Relaxed structures: P4/nmm PbClF(001) on P-3m1 Ba5Nb4O15(0001)

5 cells of PbClF(001) on 3 of Ba5Nb4O15(0001), with [110] along [11-20]; the film is strained by +4.1% and +0.1% in the plane and −2.5% along its normal. The learned potential PET-MAD placed the film on the substrate, for up to three pairs of terminations. DFT then relaxed up to 6 Å on each side of the interface, with the rest of the substrate held and the rest of the film rigid, and the same atoms of each slab alone.

The interface (30 Ba, 30 Cl, 30 F, 24 Nb, 90 O and 30 Pb atoms), relaxed in r2SCAN+rVV10:
234
Lattice="5.789 0 0 -2.8945 15.0403 0 0 0 57.6" pbc="T T F"
Ba 0.001 3.347 7.056
Ba 2.896 8.36 7.056
Ba 0.001 13.374 7.056
O 1.411 0.825 7.312
O 4.366 0.81 7.315
O 2.9 3.378 7.316
O 1.471 5.823 7.315
O 4.305 5.839 7.312
O 0.005 8.391 7.316
O -1.423 10.836 7.315
O 1.411 10.852 7.312
O 2.9 13.405 7.316
Nb 0 0.001 8.13
Nb 2.894 5.015 8.13
Nb -0.001 10.028 8.13
Ba 2.894 1.672 9.371
Ba -0.001 6.685 9.371
Ba 2.894 11.698 9.371
O -0.002 1.716 9.625
O 1.41 4.155 9.626
O 4.381 4.158 9.623
O 2.893 6.729 9.625
O -1.484 9.168 9.626
O 1.487 9.171 9.623
O -0.002 11.743 9.625
O -1.408 14.184 9.623
O 1.411 14.182 9.626
Nb 0 3.344 10.67
Nb 2.895 8.357 10.67
Nb 0 13.371 10.67
Ba 0 0 11.902
O 2.894 0 11.902
O 1.447 2.507 11.902
O 4.342 2.507 11.902
O 0 5.013 11.902
Ba 2.894 5.013 11.902
O -1.447 7.52 11.902
O 1.447 7.52 11.902
Ba 0 10.027 11.902
O 2.895 10.027 11.902
O -1.447 12.534 11.902
O 1.447 12.534 11.902
Nb 2.894 1.671 13.14
Nb 0 6.685 13.14
Nb 2.894 11.698 13.14
O 1.469 0.848 14.163
O 4.32 0.848 14.163
O 2.894 3.317 14.163
O 1.426 5.861 14.163
O 4.363 5.861 14.163
O 0 8.331 14.163
O -1.469 10.875 14.163
O 1.469 10.875 14.163
O 2.894 13.344 14.163
Ba 0 3.342 14.358
Ba 2.894 8.356 14.358
Ba 0 13.369 14.358
Nb 0 0 15.635
Nb 2.894 5.013 15.635
Nb 0 10.027 15.635
O 0 1.647 16.462
O 1.469 4.19 16.462
O 4.321 4.19 16.462
O 2.894 6.66 16.462
O -1.426 9.204 16.462
O 1.426 9.204 16.462
O 0 11.673 16.462
O -1.469 14.217 16.462
O 1.469 14.217 16.462
Ba 2.894 1.671 16.94
Ba 0 6.685 16.94
Ba 2.894 11.698 16.94
Ba 0 3.342 18.616
Ba 2.894 8.356 18.616
Ba 0 13.369 18.616
O 1.426 0.823 19.094
O 4.363 0.823 19.094
O 2.894 3.367 19.094
O 1.468 5.837 19.094
O 4.321 5.837 19.094
O 0 8.38 19.094
O -1.426 10.85 19.094
O 1.426 10.85 19.094
O 2.894 13.394 19.094
Nb 0 0 19.921
Nb 2.894 5.013 19.921
Nb 0 10.027 19.921
Ba 2.894 1.671 21.198
Ba 0 6.685 21.198
Ba 2.894 11.698 21.198
O 0 1.696 21.392
O 1.426 4.165 21.392
O 4.363 4.165 21.392
O 2.894 6.709 21.392
O -1.469 9.179 21.392
O 1.469 9.179 21.392
O 0 11.723 21.392
O -1.426 14.192 21.392
O 1.426 14.192 21.392
Nb 0 3.342 22.416
Nb 2.894 8.356 22.416
Nb 0 13.369 22.416
Ba 0 0 23.654
O 2.894 0 23.654
O 1.447 2.507 23.654
O 4.342 2.507 23.654
O 0 5.013 23.654
Ba 2.894 5.013 23.654
O -1.447 7.52 23.654
O 1.447 7.52 23.654
Ba 0 10.027 23.654
O 2.895 10.027 23.654
O -1.447 12.534 23.654
O 1.447 12.534 23.654
Nb 2.891 1.671 24.88
Nb 0.004 6.682 24.877
Nb 2.893 11.699 24.878
O 1.494 0.825 25.92
O 4.318 0.885 25.939
O 2.859 3.301 25.94
O 1.445 5.911 25.904
O -0.054 8.313 25.931
O -1.47 10.911 25.949
O 1.495 10.854 25.917
O 2.866 13.328 25.929
O 4.411 5.825 25.956
Ba -0.016 3.339 26.18
Ba 2.898 8.356 26.169
Ba 0.009 13.369 26.174
Nb 0.012 -0.001 27.421
Nb 2.879 5.008 27.43
Nb 0.001 10.034 27.422
O 0.139 1.631 28.244
O 1.35 4.362 28.19
O 2.996 6.647 28.235
O 1.361 9.09 28.189
O 0.172 11.658 28.248
O -1.514 14.135 28.235
O 1.447 14.308 28.248
O 4.175 4.058 28.327
O -1.454 9.337 28.309
Ba -0.023 6.706 28.437
Ba 2.904 1.649 28.486
Ba 2.904 11.694 28.479
Cl 1.655 3.5 31.341
Cl 4.349 0.745 31.38
Cl -1.224 6.642 31.43
Cl 1.622 9.784 31.362
Cl -1.446 12.543 31.372
Pb 4.436 3.597 32.266
Pb -1.364 9.706 32.286
Pb 1.517 0.669 32.421
Pb 1.517 12.636 32.425
Pb 1.601 6.654 32.451
F 0.107 2.128 33.811
F 2.992 2.128 33.813
F 3.039 5.136 33.781
F 0.184 5.161 33.795
F 0.179 8.134 33.803
F 3.032 8.156 33.796
F 0.091 11.168 33.814
F 2.991 11.163 33.824
F 0.052 14.175 33.813
F 2.96 14.157 33.816
Pb 1.566 3.649 35.236
Pb 4.495 6.639 35.223
Pb 1.559 9.649 35.248
Pb 4.428 0.638 35.255
Pb -1.366 12.662 35.266
Cl 1.559 0.63 36.276
Cl 4.454 3.638 36.276
Cl 1.559 6.646 36.276
Cl -1.335 9.654 36.276
Cl 1.559 12.662 36.276
Cl 4.453 0.635 38.383
Cl 1.559 3.643 38.383
Cl 4.453 6.651 38.383
Cl 1.558 9.659 38.383
Cl -1.336 12.667 38.383
Pb 1.558 0.636 39.4
Pb 4.452 3.644 39.4
Pb 1.558 6.652 39.4
Pb -1.337 9.66 39.4
Pb 1.558 12.668 39.4
F 0.111 2.136 40.841
F 3.005 2.138 40.837
F 0.111 5.146 40.837
F 3.005 5.144 40.841
F 0.111 8.152 40.841
F 3.005 8.154 40.837
F 0.111 11.162 40.837
F 3.005 11.16 40.841
F 0.111 14.168 40.841
F 3.005 14.17 40.837
Pb 4.454 0.638 42.276
Pb 1.559 3.646 42.276
Pb 4.454 6.654 42.276
Pb 1.559 9.662 42.276
Pb -1.335 12.67 42.276
Cl 1.559 0.63 43.291
Cl 4.454 3.638 43.291
Cl 1.559 6.646 43.291
Cl -1.335 9.654 43.291
Cl 1.559 12.662 43.291
Cl 4.453 0.635 45.398
Cl 1.559 3.643 45.398
Cl 4.453 6.651 45.398
Cl 1.558 9.659 45.398
Cl -1.336 12.667 45.398
Pb 1.557 0.646 46.439
Pb 4.452 3.654 46.439
Pb 1.557 6.662 46.439
Pb -1.337 9.67 46.439
Pb 1.557 12.678 46.439
F 0.108 2.142 47.879
F 3.008 2.148 47.878
F 0.114 5.156 47.878
F 3.003 5.15 47.879
F 0.109 8.158 47.879
F 3.008 8.164 47.878
F 0.114 11.172 47.878
F 3.003 11.166 47.879
F 0.108 14.174 47.879
F 3.008 14.18 47.878
Pb 4.443 0.661 49.332
Pb 1.549 3.669 49.332
Pb 4.443 6.677 49.332
Pb 1.549 9.685 49.332
Pb -1.346 12.693 49.332
Cl 1.566 0.623 50.377
Cl 4.46 3.631 50.377
Cl 1.566 6.639 50.377
Cl -1.329 9.647 50.377
Cl 1.566 12.655 50.377

The strained slab of P4/nmm PbClF(001) alone (30 Cl, 30 F and 30 Pb atoms), relaxed in r2SCAN+rVV10:
90
Lattice="5.789 0 0 -2.8945 15.0403 0 0 0 33.6" pbc="T T F"
Cl 4.448 0.547 7.303
Cl 1.557 3.567 7.303
Cl 4.452 6.565 7.294
Cl 1.555 9.573 7.285
Cl -1.339 12.579 7.301
Pb 1.553 0.792 8.349
Pb 4.449 3.797 8.349
Pb -1.342 9.817 8.348
Pb 1.553 12.817 8.341
Pb 1.552 6.811 8.35
F 0.123 2.146 9.803
F 2.994 2.147 9.784
F 0.1 5.151 9.787
F 3.021 5.151 9.807
F 0.125 8.166 9.803
F 2.991 8.166 9.786
F 0.102 11.163 9.783
F 3.017 11.16 9.801
F 0.126 14.165 9.798
F 2.991 14.167 9.776
Pb 4.452 0.675 11.224
Pb 1.556 3.683 11.23
Pb 4.452 6.702 11.229
Pb 1.556 9.708 11.234
Pb -1.339 12.708 11.228
Cl 1.556 0.624 12.252
Cl 4.45 3.632 12.252
Cl 1.556 6.64 12.252
Cl -1.339 9.648 12.252
Cl 1.556 12.656 12.252
Cl 4.449 0.629 14.359
Cl 1.555 3.637 14.359
Cl 4.449 6.645 14.359
Cl 1.555 9.653 14.359
Cl -1.34 12.661 14.359
Pb 1.554 0.63 15.376
Pb 4.449 3.638 15.376
Pb 1.554 6.646 15.376
Pb -1.341 9.654 15.376
Pb 1.554 12.662 15.376
F 0.107 2.13 16.817
F 3.002 2.132 16.813
F 0.107 5.14 16.813
F 3.002 5.138 16.817
F 0.107 8.146 16.817
F 3.001 8.148 16.813
F 0.107 11.156 16.813
F 3.002 11.154 16.817
F 0.107 14.162 16.817
F 3.002 14.164 16.813
Pb 4.45 0.632 18.252
Pb 1.556 3.64 18.252
Pb 4.45 6.648 18.252
Pb 1.556 9.656 18.252
Pb -1.339 12.664 18.252
Cl 1.556 0.624 19.267
Cl 4.45 3.632 19.267
Cl 1.556 6.64 19.267
Cl -1.339 9.648 19.267
Cl 1.556 12.656 19.267
Cl 4.449 0.629 21.374
Cl 1.555 3.637 21.374
Cl 4.449 6.645 21.374
Cl 1.555 9.653 21.374
Cl -1.34 12.661 21.374
Pb 1.554 0.64 22.415
Pb 4.448 3.648 22.415
Pb 1.554 6.656 22.415
Pb -1.341 9.664 22.415
Pb 1.554 12.672 22.415
F 0.105 2.136 23.855
F 3.004 2.142 23.854
F 0.11 5.15 23.854
F 2.999 5.144 23.855
F 0.105 8.152 23.855
F 3.004 8.158 23.854
F 0.11 11.166 23.854
F 2.999 11.16 23.855
F 0.105 14.168 23.855
F 3.004 14.174 23.854
Pb 4.44 0.655 25.308
Pb 1.545 3.663 25.308
Pb 4.44 6.671 25.308
Pb 1.545 9.679 25.308
Pb -1.349 12.687 25.308
Cl 1.562 0.617 26.353
Cl 4.457 3.625 26.353
Cl 1.562 6.633 26.353
Cl -1.332 9.641 26.353
Cl 1.562 12.649 26.353
